Relaxed structures: P63/mmc Ta2GaC(0001) on F-43m BN(110)

7 cells of Ta2GaC(0001) on 6 of BN(110), with [1-100] along [1-10]; the film is strained by −0.1% and −4.8% in the plane and +2.1% along its normal. The learned potential PET-MAD placed the film on the substrate, for up to three pairs of terminations. DFT then relaxed up to 6 Å on each side of the interface, with the rest of the substrate held and the rest of the film rigid, and the same atoms of each slab alone.

The interface (66 B, 14 C, 14 Ga, 66 N and 28 Ta atoms), relaxed in r2SCAN+rVV10:
188
Lattice="-5.1061 0 0 -2.5531 -10.8317 0 0 0 40.32" pbc="T T F"
N -6.383 -8.067 6.984
N -3.83 -8.067 6.984
N -3.83 -4.457 6.984
N -1.277 -4.457 6.984
N -3.83 -0.846 6.984
N -1.277 -0.846 6.984
B -5.107 -7.411 7.203
B -2.554 -7.411 7.203
B -5.107 -3.8 7.203
B -2.554 -3.8 7.203
B -5.107 -0.19 7.203
B -2.554 -0.19 7.203
N -5.106 -9.908 8.225
N -2.553 -9.908 8.225
B -6.383 -9.031 8.207
B -3.83 -9.031 8.207
N -5.106 -6.298 8.225
N -2.553 -6.298 8.225
B -3.83 -5.42 8.207
B -1.277 -5.42 8.207
N -5.106 -2.687 8.225
N -2.553 -2.687 8.225
B -3.83 -1.809 8.207
B -1.277 -1.809 8.207
N -6.383 -8.125 9.532
N -3.83 -8.125 9.532
B -5.106 -7.225 9.548
B -2.553 -7.225 9.548
N -3.83 -4.515 9.532
N -1.277 -4.515 9.532
B -5.106 -3.614 9.548
B -2.553 -3.614 9.548
N -3.83 -0.904 9.532
N -1.277 -0.904 9.532
B -5.106 -0.004 9.548
B -2.553 -0.004 9.548
N -5.106 -9.929 10.8
N -2.553 -9.929 10.8
B -6.383 -9.026 10.8
B -3.83 -9.026 10.8
N -5.106 -6.319 10.8
N -2.553 -6.319 10.8
B -3.83 -5.416 10.8
B -1.277 -5.416 10.8
N -5.106 -2.708 10.8
N -2.553 -2.708 10.8
B -3.83 -1.805 10.8
B -1.276 -1.805 10.8
N -6.383 -8.124 12.076
N -3.83 -8.124 12.076
B -5.106 -7.221 12.076
B -2.553 -7.221 12.076
N -3.83 -4.513 12.076
N -1.277 -4.513 12.076
B -5.106 -3.611 12.076
B -2.553 -3.611 12.076
N -3.83 -0.903 12.076
N -1.277 -0.903 12.076
B -2.553 0 12.076
B 0 0 12.076
N -5.106 -9.929 13.353
N -2.553 -9.929 13.353
B -6.383 -9.026 13.353
B -3.83 -9.026 13.353
N -5.106 -6.319 13.353
N -2.553 -6.319 13.353
B -3.83 -5.416 13.353
B -1.277 -5.416 13.353
N -5.106 -2.708 13.353
N -2.553 -2.708 13.353
B -3.83 -1.805 13.353
B -1.276 -1.805 13.353
N -6.383 -8.124 14.63
N -3.83 -8.124 14.63
B -5.106 -7.221 14.63
B -2.553 -7.221 14.63
N -3.83 -4.513 14.63
N -1.277 -4.513 14.63
B -5.106 -3.611 14.63
B -2.553 -3.611 14.63
N -3.83 -0.903 14.63
N -1.277 -0.903 14.63
B -2.553 0 14.63
B 0 0 14.63
N -5.106 -9.929 15.906
N -2.553 -9.929 15.906
B -6.383 -9.026 15.906
B -3.83 -9.026 15.906
N -5.106 -6.319 15.906
N -2.553 -6.319 15.906
B -3.83 -5.416 15.906
B -1.276 -5.416 15.906
N -5.106 -2.708 15.906
N -2.553 -2.708 15.906
B -3.83 -1.805 15.906
B -1.276 -1.805 15.906
N -6.383 -8.126 17.175
N -3.83 -8.12 17.186
B -5.107 -7.224 17.174
B -2.554 -7.227 17.17
N -3.83 -4.515 17.188
N -1.278 -4.516 17.166
B -5.104 -3.614 17.18
B -2.557 -3.615 17.18
N -3.829 -0.902 17.192
N -1.275 -0.905 17.171
B -2.55 -0.004 17.186
B 0 -0.002 17.186
B -6.385 -5.434 18.437
B -1.278 -1.826 18.447
N -5.093 -9.909 18.472
N -2.562 -9.911 18.473
B -6.38 -9.046 18.469
B -3.828 -9.03 18.458
N -5.104 -6.306 18.452
N -2.561 -6.309 18.453
B -3.833 -5.421 18.466
N -5.105 -2.71 18.465
N -2.557 -2.71 18.47
B -3.83 -1.812 18.491
N -6.386 -8.088 19.649
B -2.525 -7.277 19.638
N -1.284 -4.532 19.637
B -5.139 -7.255 19.668
B -5.154 -3.668 19.687
B -2.519 -3.681 19.672
N -1.277 -0.948 19.666
N -3.821 -0.848 19.699
B -0.036 -0.055 19.7
B -2.511 -0.043 19.711
N -3.822 -8.075 19.789
N -3.823 -4.506 19.772
Ta -3.896 -6.446 21.578
Ta -3.87 -9.512 21.67
Ta -6.383 -7.917 21.75
Ta -1.275 -4.857 21.714
Ta -3.896 -3.367 21.705
Ta -1.278 -1.797 21.689
Ta -3.867 -0.203 21.733
C -3.027 -7.939 22.925
C -3.014 -4.881 22.927
C -3.011 -1.789 22.913
C -5.578 -9.492 22.98
C -5.589 -6.397 22.991
C -5.611 -3.326 23.012
C -0.506 -0.232 22.976
Ta -7.32 -9.504 24.223
Ta -4.738 -7.946 24.242
Ta -2.217 -6.409 24.237
Ta -2.212 -3.318 24.244
Ta -4.748 -1.768 24.236
Ta -2.212 -0.23 24.237
Ta -4.741 -4.868 24.254
Ga -3.938 -9.504 26.436
Ga -6.491 -7.956 26.436
Ga -3.938 -6.409 26.436
Ga -1.385 -4.862 26.436
Ga -3.938 -3.314 26.436
Ga -1.385 -1.767 26.436
Ga -3.938 -0.219 26.436
Ta -7.304 -9.502 28.618
Ta -4.751 -7.955 28.618
Ta -2.198 -6.407 28.618
Ta -4.751 -4.86 28.618
Ta -2.198 -3.313 28.618
Ta -4.751 -1.765 28.618
Ta -2.198 -0.218 28.618
C -5.587 -9.504 29.908
C -3.033 -7.957 29.908
C -5.586 -6.409 29.908
C -3.033 -4.862 29.908
C -5.587 -3.314 29.908
C -3.033 -1.767 29.908
C -0.48 -0.22 29.908
Ta -3.868 -9.503 31.183
Ta -6.421 -7.955 31.183
Ta -3.868 -6.408 31.183
Ta -1.315 -4.861 31.183
Ta -3.868 -3.313 31.183
Ta -1.315 -1.766 31.183
Ta -3.868 -0.218 31.183
Ga -7.273 -9.505 33.366
Ga -4.72 -7.958 33.366
Ga -2.167 -6.41 33.366
Ga -4.72 -4.863 33.366
Ga -2.167 -3.316 33.366
Ga -4.72 -1.768 33.366
Ga -2.167 -0.221 33.366

The strained slab of P63/mmc Ta2GaC(0001) alone (14 C, 14 Ga and 28 Ta atoms), relaxed in r2SCAN+rVV10:
56
Lattice="-5.1061 0 0 -2.5531 -10.8317 0 0 0 25.6" pbc="T T F"
Ta -3.877 -9.486 7.013
Ta -6.43 -7.939 7.013
Ta -3.877 -6.391 7.013
Ta -1.324 -4.844 7.013
Ta -3.877 -3.297 7.013
Ta -1.324 -1.749 7.013
Ta -3.877 -0.202 7.013
C -5.601 -9.49 8.235
C -3.048 -7.942 8.235
C -5.601 -6.395 8.235
C -3.048 -4.847 8.235
C -5.601 -3.3 8.235
C -3.048 -1.753 8.235
C -0.495 -0.205 8.235
Ta -7.324 -9.493 9.511
Ta -4.771 -7.946 9.511
Ta -2.218 -6.399 9.511
Ta -4.771 -4.851 9.511
Ta -2.218 -3.304 9.511
Ta -4.771 -1.756 9.511
Ta -2.218 -0.209 9.511
Ga -3.955 -9.493 11.715
Ga -6.508 -7.946 11.715
Ga -3.955 -6.398 11.715
Ga -1.402 -4.851 11.715
Ga -3.955 -3.304 11.715
Ga -1.402 -1.756 11.715
Ga -3.955 -0.209 11.715
Ta -7.32 -9.492 13.898
Ta -4.767 -7.944 13.898
Ta -2.214 -6.397 13.898
Ta -4.767 -4.849 13.898
Ta -2.214 -3.302 13.898
Ta -4.767 -1.755 13.898
Ta -2.214 -0.207 13.898
C -5.603 -9.493 15.188
C -3.05 -7.946 15.188
C -5.603 -6.399 15.188
C -3.05 -4.851 15.188
C -5.603 -3.304 15.188
C -3.05 -1.756 15.188
C -0.497 -0.209 15.188
Ta -3.884 -9.492 16.463
Ta -6.437 -7.945 16.463
Ta -3.884 -6.397 16.463
Ta -1.331 -4.85 16.463
Ta -3.884 -3.303 16.463
Ta -1.331 -1.755 16.463
Ta -3.884 -0.208 16.463
Ga -7.289 -9.494 18.646
Ga -4.736 -7.947 18.646
Ga -2.183 -6.4 18.646
Ga -4.736 -4.852 18.646
Ga -2.183 -3.305 18.646
Ga -4.736 -1.758 18.646
Ga -2.183 -0.21 18.646
